Relaxed structures from a DFT study of interstitial N at the coincidence interface of Si-terminated CoSi2(111) with β-Si3N4(0001)

They can include metastable forms and reference structures, such as a clean host or a free molecule. Learned potentials proposed many of the starting structures, and made any amorphous part.

A slab (Co20N33Si64), relaxed in r2SCAN with the first 26 atoms held:
117
Lattice="7.5171 0 0 -3.7586 6.51 0 0 0 38.84" pbc="T T F"
Si 0.153 2.648 15.513
N -0.004 4.341 15.516
Si -1.548 5.051 15.513
Si 1.383 5.323 15.513
N 2.367 0.247 15.559
N 6.115 1.93 15.559
N 2.783 4.335 15.559
N 0.917 2.176 16.954
N -2.339 4.626 16.954
N 1.41 6.22 16.954
Si 2.268 1.125 17.071
Si 5.404 1.406 17.071
N 3.755 2.171 17.07
Si 3.593 3.981 17.071
Si 0.194 2.171 18.574
Si -1.982 5.254 18.574
Si 1.775 5.597 18.574
Si 3.755 2.171 18.934
Co 1.993 0.845 19.334
Co 5.784 1.308 19.334
Co 3.487 4.359 19.334
Co -0.004 4.341 19.508
Si 7.513 0.001 20.088
Si 3.926 0.006 20.184
Si 1.795 3.105 20.184
Si 5.544 3.401 20.184
N 4.097 4.812 5.88
N -0.214 4.301 6.44
N 3.115 4.494 6.569
N 6.128 1.853 6.746
Si 0.575 5.87 6.658
N 2.623 0.052 6.846
Si -1.814 4.987 6.799
Si -0.056 2.716 6.959
Si 2.42 1.125 8.175
Si 5.364 1.457 8.172
N 1.052 2.223 8.175
N 3.768 2.168 8.157
N 1.307 6.259 8.216
Si 3.571 3.853 8.272
N -2.401 4.544 8.336
N -0.019 4.315 9.648
N 2.34 0.24 9.691
N 6.175 1.872 9.679
Si 0.208 2.615 9.696
N 2.74 4.343 9.7
Si -1.577 5.036 9.731
Si 1.35 5.35 9.666
Si 5.342 1.474 11.143
N 3.772 2.172 11.136
N 1.379 6.274 11.14
Si 2.396 1.148 11.157
N 1.003 2.159 11.153
Si 3.55 3.871 11.166
N -2.402 4.587 11.175
N 2.369 0.227 12.625
N 6.146 1.921 12.614
Si 0.194 2.634 12.609
N -0.01 4.336 12.597
N 2.758 4.346 12.627
Si -1.579 5.026 12.623
Si 1.367 5.359 12.606
Si 2.379 1.159 14.093
Si 5.326 1.479 14.087
N 0.977 2.153 14.07
N 3.759 2.171 14.094
Si 3.565 3.871 14.094
N -2.391 4.589 14.075
N 1.4 6.28 14.067
Si 1.885 1.032 21.672
Si 5.675 1.132 21.67
Si 3.699 4.364 21.671
Si -0.006 4.347 21.767
Co 3.807 0.013 22.446
Co 7.51 0.004 22.445
Co 1.854 3.208 22.443
Co 5.599 3.303 22.446
Si -0.038 2.17 23.227
Si 3.754 2.174 23.22
Si 1.892 5.4 23.226
Si -1.871 5.457 23.227
Si 3.761 0.009 24.757
Si 7.51 0.008 24.756
Si 1.868 3.254 24.756
Si 5.625 3.271 24.758
Co -0.015 2.178 25.517
Co 3.751 2.179 25.517
Co -1.883 5.442 25.517
Co 1.877 5.426 25.515
Si 1.869 1.1 26.285
Si 5.63 1.091 26.285
Si -0.007 4.351 26.288
Si 3.756 4.353 26.285
Si -0.009 2.193 27.82
Si 3.75 2.193 27.823
Si -1.886 5.449 27.821
Si 1.874 5.447 27.819
Co 1.871 1.107 28.586
Co 5.628 1.104 28.586
Co -0.007 4.36 28.587
Co 3.754 4.359 28.586
Si -0.007 0.017 29.376
Si 3.749 0.016 29.374
Si -1.885 3.271 29.375
Si 1.872 3.274 29.374
Si 1.871 1.115 30.888
Si 5.631 1.115 30.889
Si -0.007 4.37 30.89
Si 3.751 4.371 30.889
Co -0.008 0.03 31.664
Co 3.75 0.03 31.661
Co -1.886 3.285 31.662
Co 1.872 3.285 31.661
Si -0.007 2.197 32.319
Si 3.752 2.197 32.316
Si -1.887 5.453 32.318
Si 1.872 5.453 32.319

A slab (Co20N32Si64), relaxed in r2SCAN with the first 26 atoms held:
116
Lattice="7.5171 0 0 -3.7586 6.51 0 0 0 38.84" pbc="T T F"
Si 0.153 2.648 15.513
N -0.004 4.341 15.516
Si -1.548 5.051 15.513
Si 1.383 5.323 15.513
N 2.367 0.247 15.559
N 6.115 1.93 15.559
N 2.783 4.335 15.559
N 0.917 2.176 16.954
N -2.339 4.626 16.954
N 1.41 6.22 16.954
Si 2.268 1.125 17.071
Si 5.404 1.406 17.071
N 3.755 2.171 17.07
Si 3.593 3.981 17.071
Si 0.194 2.171 18.574
Si -1.982 5.254 18.574
Si 1.775 5.597 18.574
Si 3.755 2.171 18.934
Co 1.993 0.845 19.334
Co 5.784 1.308 19.334
Co 3.487 4.359 19.334
Co -0.004 4.341 19.508
Si 7.513 0.001 20.088
Si 3.926 0.006 20.184
Si 1.795 3.105 20.184
Si 5.544 3.401 20.184
N -0.315 4.282 6.365
N 3.679 4.656 6.574
N 6.107 1.76 6.716
N 2.437 0.013 6.921
Si -0.15 2.711 6.949
Si -2.229 4.995 6.859
Si 0.174 5.714 7.036
Si 5.315 1.472 8.145
N 3.714 2.145 8.138
Si 3.656 3.879 8.117
Si 2.331 1.174 8.221
N 0.984 2.263 8.168
N 1.233 6.245 8.208
N -2.232 4.329 8.448
N 2.818 4.375 9.616
N 2.286 0.236 9.704
N 6.168 1.829 9.664
Si 0.179 2.617 9.703
N 0.035 4.328 9.711
Si 1.415 5.328 9.68
Si -1.54 5.017 9.784
Si 5.337 1.469 11.137
N 3.765 2.166 11.125
Si 3.569 3.873 11.118
N 1.396 6.27 11.137
Si 2.383 1.15 11.165
N 0.993 2.161 11.155
N -2.38 4.567 11.21
N 2.371 0.227 12.633
N 6.143 1.923 12.612
Si 0.191 2.637 12.612
N -0.005 4.339 12.62
N 2.767 4.34 12.6
Si -1.574 5.026 12.645
Si 1.377 5.353 12.603
Si 2.379 1.162 14.094
Si 5.326 1.479 14.084
N 0.976 2.152 14.072
N 3.76 2.171 14.097
Si 3.562 3.872 14.08
N -2.395 4.589 14.087
N 1.409 6.278 14.066
Si 1.884 1.033 21.672
Si 5.675 1.132 21.671
Si 3.699 4.364 21.671
Si -0.006 4.347 21.768
Co 3.806 0.013 22.446
Co 7.51 0.004 22.446
Co 1.854 3.208 22.443
Co 5.599 3.304 22.446
Si -0.038 2.17 23.227
Si 3.754 2.174 23.22
Si 1.891 5.4 23.226
Si -1.872 5.457 23.228
Si 3.76 0.009 24.757
Si 7.51 0.009 24.757
Si 1.868 3.254 24.756
Si 5.625 3.271 24.758
Co -0.016 2.179 25.517
Co 3.75 2.179 25.517
Co -1.883 5.442 25.517
Co 1.876 5.426 25.515
Si 1.869 1.1 26.286
Si 5.63 1.091 26.285
Si -0.007 4.351 26.288
Si 3.755 4.353 26.285
Si -0.01 2.193 27.82
Si 3.75 2.193 27.823
Si -1.886 5.45 27.821
Si 1.873 5.447 27.819
Co 1.871 1.108 28.586
Co 5.627 1.104 28.586
Co -0.008 4.361 28.587
Co 3.754 4.359 28.586
Si -0.008 0.017 29.376
Si 3.749 0.016 29.374
Si -1.886 3.271 29.375
Si 1.872 3.274 29.374
Si 1.871 1.116 30.889
Si 5.63 1.116 30.889
Si -0.008 4.371 30.89
Si 3.751 4.371 30.889
Co -0.008 0.03 31.665
Co 3.75 0.03 31.661
Co -1.887 3.285 31.662
Co 1.872 3.285 31.662
Si -0.008 2.198 32.319
Si 3.751 2.198 32.316
Si -1.887 5.453 32.317
Si 1.871 5.454 32.319

A slab (Co20N33Si64), relaxed in r2SCAN with the first 26 atoms held:
117
Lattice="7.5171 0 0 -3.7586 6.51 0 0 0 38.84" pbc="T T F"
Si 0.153 2.648 15.513
N -0.004 4.341 15.516
Si -1.548 5.051 15.513
Si 1.383 5.323 15.513
N 2.367 0.247 15.559
N 6.115 1.93 15.559
N 2.783 4.335 15.559
N 0.917 2.176 16.954
N -2.339 4.626 16.954
N 1.41 6.22 16.954
Si 2.268 1.125 17.071
Si 5.404 1.406 17.071
N 3.755 2.171 17.07
Si 3.593 3.981 17.071
Si 0.194 2.171 18.574
Si -1.982 5.254 18.574
Si 1.775 5.597 18.574
Si 3.755 2.171 18.934
Co 1.993 0.845 19.334
Co 5.784 1.308 19.334
Co 3.487 4.359 19.334
Co -0.004 4.341 19.508
Si 7.513 0.001 20.088
Si 3.926 0.006 20.184
Si 1.795 3.105 20.184
Si 5.544 3.401 20.184
N -0.004 4.341 6.497
N 2.316 0.265 6.725
N 6.125 1.878 6.725
N 2.824 4.37 6.725
Si -0.029 2.67 6.978
Si -1.438 5.198 6.978
Si 1.456 5.154 6.978
Si 2.369 1.163 8.145
Si 5.32 1.474 8.145
Si 3.575 3.875 8.145
N 3.755 2.171 8.187
N 1.012 2.252 8.244
N -2.321 4.505 8.245
N 1.297 6.265 8.244
N 2.315 0.241 9.673
N 6.145 1.888 9.673
Si 0.178 2.627 9.724
N -0.004 4.341 9.679
N 2.804 4.382 9.673
Si -1.579 5.04 9.724
Si 1.389 5.355 9.724
Si 2.382 1.146 11.144
Si 5.329 1.494 11.144
N 3.755 2.171 11.148
Si 3.554 3.872 11.144
N 0.991 2.161 11.165
N -2.389 4.569 11.165
N 1.386 6.292 11.165
N 2.36 0.224 12.619
N 6.138 1.936 12.619
Si 0.191 2.638 12.618
N -0.004 4.341 12.609
N 2.766 4.352 12.619
Si -1.576 5.023 12.618
Si 1.374 5.361 12.618
Si 2.376 1.156 14.087
Si 5.322 1.484 14.087
N 0.976 2.151 14.074
N 3.755 2.171 14.099
Si 3.566 3.872 14.087
N -2.39 4.587 14.074
N 1.403 6.284 14.074
Si 1.885 1.031 21.674
Si 5.676 1.131 21.672
Si 3.7 4.363 21.671
Si -0.006 4.346 21.768
Co 3.806 0.012 22.448
Co 7.513 0.002 22.446
Co 1.855 3.208 22.44
Co 5.599 3.305 22.447
Si -0.036 2.171 23.223
Si 3.754 2.175 23.217
Si 1.894 5.399 23.223
Si -1.87 5.457 23.237
Si -0.002 0.004 24.757
Si 3.762 0.008 24.76
Si -1.891 3.275 24.758
Si 1.871 3.254 24.751
Co -0.011 2.179 25.507
Co 3.751 2.179 25.513
Co -1.877 5.444 25.539
Co 1.878 5.424 25.511
Si 1.869 1.103 26.301
Si 5.634 1.09 26.268
Si -0.001 4.346 26.302
Si 3.755 4.35 26.299
Si -0.006 2.187 27.805
Si 3.75 2.194 27.815
Si -1.877 5.447 27.842
Si 1.88 5.435 27.809
Co 1.869 1.129 28.615
Co 5.633 1.1 28.558
Co 0.015 4.337 28.614
Co 3.749 4.35 28.604
Si 3.743 0.007 29.347
Si 7.509 0.011 29.365
Si -1.887 3.267 29.364
Si 1.888 3.279 29.437
Si 5.62 1.093 30.809
Si 1.857 1.104 30.893
Si -0.012 4.341 30.894
Si 3.724 4.34 30.909
Co 3.729 0.003 31.627
Co 7.5 0.019 31.662
Co 5.628 3.261 31.659
Co 1.869 3.271 31.938
Si 3.848 2.108 32.3
Si -1.887 5.441 32.281
Si 1.854 5.562 32.302
Si -0.182 2.087 32.52
N 1.098 2.813 33.405
